Relaxed structures from a DFT study of Sn on Mo's site in free-standing monolayer 2H-MoTe2

They can include metastable forms and reference structures, such as a clean host or a free molecule. Learned potentials proposed many of the starting structures, and made any amorphous part.

A slab (Mo35SnTe72, charge -2), relaxed in rev-vdW-DF2:
108
Lattice="21.2289 0 0 -10.6145 18.3848 0 0 0 20" pbc="T T F"
Te -1.793 5.206 8.148
Te 1.793 5.207 8.147
Te -7.004 14.23 8.146
Te 7.004 14.23 8.146
Te -5.211 17.335 8.146
Te 5.211 17.335 8.145
Te 3.529 2.038 8.216
Te 7.079 2.032 8.203
Te 10.614 2.039 8.191
Te 14.149 2.032 8.202
Te 17.699 2.039 8.215
Te -0.001 2.285 8.203
Te 5.299 5.115 8.204
Te 8.843 5.105 8.194
Te 12.386 5.106 8.194
Te 15.93 5.116 8.204
Te -3.539 8.204 8.177
Te 0 8.197 8.209
Te 3.539 8.204 8.177
Te 7.073 8.172 8.193
Te 10.614 8.172 8.194
Te 14.156 8.172 8.192
Te -5.28 11.218 8.176
Te -1.758 11.241 8.179
Te 1.759 11.241 8.179
Te 5.28 11.218 8.176
Te 8.834 11.236 8.203
Te 12.395 11.236 8.202
Te -3.516 14.286 8.206
Te 0 14.287 8.179
Te 3.516 14.286 8.206
Te 10.614 14.306 8.212
Te -8.637 17.243 8.2
Te 8.638 17.243 8.2
Te -1.741 17.348 8.175
Te 1.741 17.348 8.175
Sn 0.003 0.001 9.998
Mo 5.307 3.064 10
Mo 8.852 3.061 10
Mo 12.377 3.061 9.999
Mo 15.921 3.064 9.999
Mo -1.845 3.255 10
Mo 1.842 3.257 10
Mo 0 6.144 10.001
Mo 7.078 6.135 10.001
Mo 10.614 6.128 10
Mo 14.151 6.135 10
Mo -3.526 6.197 10.001
Mo 3.526 6.197 10.001
Mo -5.298 9.198 10
Mo -1.782 9.221 10.001
Mo 1.782 9.222 10.001
Mo 5.298 9.198 10.001
Mo 8.84 9.187 10
Mo 12.389 9.187 10
Mo -7.012 12.232 9.999
Mo -3.52 12.232 10
Mo 3.52 12.232 10
Mo 7.012 12.233 9.999
Mo 0 12.257 10
Mo 10.614 12.254 9.999
Mo -8.721 15.16 9.998
Mo 8.72 15.161 9.998
Mo -5.295 15.314 9.998
Mo -1.738 15.318 9.999
Mo 1.739 15.317 9.999
Mo 5.295 15.314 9.998
Mo -3.485 18.34 9.999
Mo 3.486 18.34 9.999
Mo -6.875 18.352 9.999
Mo 0 18.373 9.999
Mo 6.875 18.354 9.998
Te 3.529 2.037 11.783
Te 7.079 2.031 11.796
Te 10.615 2.039 11.807
Te 14.149 2.031 11.795
Te 17.698 2.038 11.784
Te -0.001 2.284 11.798
Te 5.299 5.115 11.797
Te 8.843 5.105 11.806
Te 12.386 5.105 11.806
Te 15.929 5.115 11.796
Te -3.54 8.204 11.825
Te 0 8.198 11.794
Te 3.54 8.204 11.825
Te 7.074 8.172 11.808
Te 10.615 8.173 11.806
Te 14.155 8.172 11.808
Te -5.281 11.219 11.823
Te -1.759 11.242 11.821
Te 1.759 11.242 11.822
Te 5.281 11.219 11.824
Te 8.835 11.237 11.796
Te 12.394 11.237 11.796
Te -3.517 14.287 11.792
Te 0 14.288 11.82
Te 3.517 14.287 11.792
Te 10.614 14.306 11.784
Te -8.638 17.242 11.796
Te 8.638 17.243 11.796
Te -1.741 17.349 11.823
Te 1.741 17.349 11.823
Te -1.793 5.205 11.854
Te 1.793 5.206 11.855
Te -7.005 14.23 11.851
Te 7.005 14.231 11.851
Te -5.211 17.334 11.852
Te 5.211 17.335 11.851
